Relaxed structures: TaTiMn4B2

A uniaxial stress strained TaTiMn4B2 along [100]. Positive strain is tensile. Indices refer to the conventional cell of the ordered crystal (Amm2). The atoms and the rest of the lattice relaxed, so that the only stress is the imposed one.

TaTiMn4B2 (Amm2), spin-polarized, relaxed in PBEsol:
{"group": "Amm2", "cell": {"a": 6.598, "b": 2.924, "c": 8.725}, "sites": [["B", "2a", 0, 0, 0.2359], ["B", "2b", 0.5, 0, 0.7688], ["Mn", "4c", 0.1943, 0, 0.65], ["Mn", "4c", 0.2996, 0, 0.3478], ["Ta", "2b", 0.5, 0, 0.0525], ["Ti", "2a", 0, 0, 0.9473]]}

TaTiMn4B2 (Amm2), spin-polarized, relaxed in r2SCAN (doubtful):
{"group": "Amm2", "cell": {"a": 6.665, "b": 3.148, "c": 8.817}, "sites": [["B", "2a", 0, 0, 0.2324], ["B", "2b", 0.5, 0, 0.7693], ["Mn", "4c", 0.194, 0, 0.645], ["Mn", "4c", 0.3021, 0, 0.3547], ["Ta", "2b", 0.5, 0, 0.0574], ["Ti", "2a", 0, 0, 0.9415]]}

TaTiMn4B2 (Amm2), +0.8% uniaxial strain along [100], spin-polarized, relaxed in PBEsol:
{"group": "Amm2", "cell": {"a": 6.65, "b": 2.917, "c": 8.712}, "sites": [["B", "2a", 0, 0, 0.2354], ["B", "2b", 0.5, 0, 0.7692], ["Mn", "4c", 0.1945, 0, 0.65], ["Mn", "4c", 0.2995, 0, 0.3477], ["Ta", "2b", 0.5, 0, 0.0527], ["Ti", "2a", 0, 0, 0.9473]]}

TaTiMn4B2 (Amm2), +0.8% uniaxial strain along [100], spin-polarized, relaxed in r2SCAN (doubtful):
{"group": "Amm2", "cell": {"a": 6.718, "b": 3.138, "c": 8.82}, "sites": [["B", "2a", 0, 0, 0.2321], ["B", "2b", 0.5, 0, 0.7696], ["Mn", "4c", 0.1939, 0, 0.6449], ["Mn", "4c", 0.3023, 0, 0.3548], ["Ta", "2b", 0.5, 0, 0.0577], ["Ti", "2a", 0, 0, 0.9412]]}

TaTiMn4B2 (Amm2), +1.6% uniaxial strain along [100], spin-polarized, relaxed in PBEsol:
{"group": "Amm2", "cell": {"a": 6.703, "b": 2.91, "c": 8.699}, "sites": [["B", "2a", 0, 0, 0.2348], ["B", "2b", 0.5, 0, 0.7697], ["Mn", "4c", 0.1947, 0, 0.6499], ["Mn", "4c", 0.2994, 0, 0.3477], ["Ta", "2b", 0.5, 0, 0.0529], ["Ti", "2a", 0, 0, 0.9473]]}

TaTiMn4B2 (Amm2), +1.6% uniaxial strain along [100], spin-polarized, relaxed in r2SCAN (doubtful):
{"group": "Amm2", "cell": {"a": 6.771, "b": 3.128, "c": 8.823}, "sites": [["B", "2a", 0, 0, 0.2317], ["B", "2b", 0.5, 0, 0.7701], ["Mn", "4c", 0.1938, 0, 0.6447], ["Mn", "4c", 0.3025, 0, 0.3549], ["Ta", "2b", 0.5, 0, 0.058], ["Ti", "2a", 0, 0, 0.9408]]}

TaTiMn4B2 (Amm2), +2.4% uniaxial strain along [100], spin-polarized, relaxed in PBEsol:
{"group": "Amm2", "cell": {"a": 6.756, "b": 2.904, "c": 8.686}, "sites": [["B", "2a", 0, 0, 0.2343], ["B", "2b", 0.5, 0, 0.7701], ["Mn", "4c", 0.1949, 0, 0.6499], ["Mn", "4c", 0.2994, 0, 0.3477], ["Ta", "2b", 0.5, 0, 0.0532], ["Ti", "2a", 0, 0, 0.9473]]}

TaTiMn4B2 (Amm2), +2.4% uniaxial strain along [100], spin-polarized, relaxed in r2SCAN (doubtful):
{"group": "Amm2", "cell": {"a": 6.824, "b": 3.118, "c": 8.827}, "sites": [["B", "2a", 0, 0, 0.2312], ["B", "2b", 0.5, 0, 0.7706], ["Mn", "4c", 0.1937, 0, 0.6446], ["Mn", "4c", 0.3027, 0, 0.3551], ["Ta", "2b", 0.5, 0, 0.0585], ["Ti", "2a", 0, 0, 0.9404]]}

TaTiMn4B2 (Amm2), +2.4% uniaxial strain along [100], other dimensions held, spin-polarized, relaxed in PBEsol:
{"group": "Amm2", "cell": {"a": 6.756, "b": 2.924, "c": 8.725}, "sites": [["B", "2a", 0, 0, 0.2345], ["B", "2b", 0.5, 0, 0.7698], ["Mn", "4c", 0.1948, 0, 0.6502], ["Mn", "4c", 0.2997, 0, 0.3475], ["Ta", "2b", 0.5, 0, 0.0531], ["Ti", "2a", 0, 0, 0.9472]]}

TaTiMn4B2 (Amm2), +2.4% uniaxial strain along [100], other dimensions held, spin-polarized, relaxed in r2SCAN (doubtful):
{"group": "Amm2", "cell": {"a": 6.824, "b": 3.149, "c": 8.817}, "sites": [["B", "2a", 0, 0, 0.2312], ["B", "2b", 0.5, 0, 0.7704], ["Mn", "4c", 0.1938, 0, 0.6447], ["Mn", "4c", 0.3029, 0, 0.355], ["Ta", "2b", 0.5, 0, 0.0586], ["Ti", "2a", 0, 0, 0.9403]]}
